Relaxed structures: P-6m2 MoP(10-10) on Im-3m W(110)

5 cells of MoP(10-10) on 7 of W(110), with [1-213] along [1-10]; the film is strained by −1.0% and −2.8% in the plane and +1.2% along its normal. The learned potential PET-MAD placed the film on the substrate, for up to three pairs of terminations. DFT then relaxed up to 6 Å on each side of the interface, with the rest of the substrate held and the rest of the film rigid, and the same atoms of each slab alone.

The interface (25 Mo, 25 P and 42 W atoms), relaxed in r2SCAN+rVV10:
92
Lattice="-3.6475 2.5792 0 -8.2069 -7.7376 0 0 0 38.4" pbc="T T F"
W -10.03 -6.445 6.618
W -7.294 -6.445 6.618
W -8.206 -3.866 6.618
W -5.47 -3.866 6.618
W -6.382 -1.287 6.618
W -3.647 -1.287 6.618
W -4.559 1.292 6.618
W -8.206 -7.736 8.769
W -9.118 -5.157 8.769
W -6.382 -5.157 8.769
W -7.294 -2.578 8.769
W -4.558 -2.578 8.769
W -5.47 0.001 8.769
W -2.734 0.001 8.769
W -7.295 -6.448 10.997
W -8.207 -3.869 10.997
W -5.471 -3.869 10.997
W -6.383 -1.29 10.997
W -3.648 -1.29 10.997
W -4.559 1.29 10.997
W -1.824 1.29 10.997
W -9.12 -5.158 13.243
W -6.392 -5.152 13.236
W -7.303 -2.572 13.232
W -4.562 -2.575 13.244
W -5.469 -0.004 13.242
W -2.728 -0.007 13.232
W -3.64 2.575 13.238
W -5.496 -3.848 15.45
W -4.534 1.271 15.447
W -10.01 -6.455 15.467
W -7.299 -6.446 15.499
W -8.231 -3.857 15.46
W -6.39 -1.278 15.495
W -3.639 -1.302 15.486
W -7.356 -2.533 17.604
W -2.673 -0.043 17.592
W -11.806 -5.183 17.682
W -6.438 -5.126 17.651
W -5.432 -0.016 17.739
W -9.126 -5.153 17.779
W -4.592 -2.566 17.764
P -8.816 -6.647 19.738
P -9.359 -3.575 19.718
P -6.259 -3.061 19.676
P -3.164 -2.529 19.746
P -3.711 0.581 19.663
Mo -10.649 -5.364 20.738
Mo -7.524 -4.857 20.735
Mo -8.068 -1.766 20.702
Mo -4.988 -1.238 20.702
Mo -1.904 -0.716 20.704
P -9.087 -5.108 22.573
P -5.971 -4.591 22.567
P -6.531 -1.5 22.556
P -3.442 -0.98 22.556
P -3.998 2.109 22.567
Mo -7.264 -6.399 23.512
Mo -7.807 -3.306 23.517
Mo -4.71 -2.786 23.522
Mo -5.262 0.306 23.521
Mo -2.163 0.826 23.515
P -8.815 -6.656 25.392
P -9.362 -3.561 25.392
P -6.262 -3.045 25.392
P -3.161 -2.53 25.392
P -3.709 0.565 25.392
Mo -10.639 -5.367 26.352
Mo -7.538 -4.851 26.352
Mo -8.085 -1.756 26.352
Mo -4.985 -1.24 26.352
Mo -1.885 -0.724 26.352
P -9.091 -5.108 28.22
P -5.99 -4.592 28.22
P -6.537 -1.497 28.22
P -3.437 -0.981 28.22
P -3.984 2.114 28.22
Mo -7.265 -6.399 29.179
Mo -7.812 -3.304 29.179
Mo -4.711 -2.788 29.179
Mo -5.259 0.307 29.179
Mo -2.158 0.823 29.179
P -8.814 -6.66 31.08
P -9.361 -3.564 31.08
P -6.261 -3.049 31.08
P -3.161 -2.533 31.08
P -3.708 0.562 31.08
Mo -10.639 -5.369 31.84
Mo -7.538 -4.853 31.84
Mo -8.085 -1.758 31.84
Mo -4.985 -1.242 31.84
Mo -1.884 -0.726 31.84

The strained slab of P-6m2 MoP(10-10) alone (25 Mo and 25 P atoms), relaxed in r2SCAN+rVV10:
50
Lattice="-3.6475 2.5792 0 -8.2069 -7.7376 0 0 0 25.6" pbc="T T F"
P -8.818 -6.649 6.652
P -9.365 -3.554 6.652
P -6.265 -3.038 6.652
P -3.164 -2.523 6.652
P -3.712 0.572 6.652
Mo -10.642 -5.36 7.746
Mo -7.541 -4.844 7.746
Mo -8.089 -1.749 7.746
Mo -4.988 -1.233 7.746
Mo -1.888 -0.717 7.746
P -9.092 -5.102 9.565
P -5.991 -4.586 9.565
P -6.538 -1.491 9.565
P -3.438 -0.975 9.565
P -3.985 2.12 9.565
Mo -7.268 -6.391 10.53
Mo -7.815 -3.296 10.53
Mo -4.715 -2.781 10.53
Mo -5.262 0.314 10.53
Mo -2.161 0.83 10.53
P -8.818 -6.649 12.399
P -9.365 -3.554 12.399
P -6.265 -3.038 12.399
P -3.164 -2.523 12.399
P -3.712 0.572 12.399
Mo -10.642 -5.36 13.36
Mo -7.541 -4.844 13.36
Mo -8.088 -1.749 13.36
Mo -4.988 -1.233 13.36
Mo -1.888 -0.717 13.36
P -9.094 -5.101 15.228
P -5.993 -4.585 15.228
P -6.54 -1.49 15.228
P -3.44 -0.974 15.228
P -3.987 2.121 15.228
Mo -7.268 -6.392 16.186
Mo -7.815 -3.297 16.186
Mo -4.714 -2.781 16.186
Mo -5.262 0.314 16.186
Mo -2.161 0.83 16.186
P -8.817 -6.652 18.087
P -9.364 -3.557 18.087
P -6.264 -3.042 18.087
P -3.164 -2.526 18.087
P -3.711 0.569 18.087
Mo -10.642 -5.362 18.848
Mo -7.541 -4.846 18.848
Mo -8.088 -1.751 18.848
Mo -4.988 -1.235 18.848
Mo -1.887 -0.719 18.848
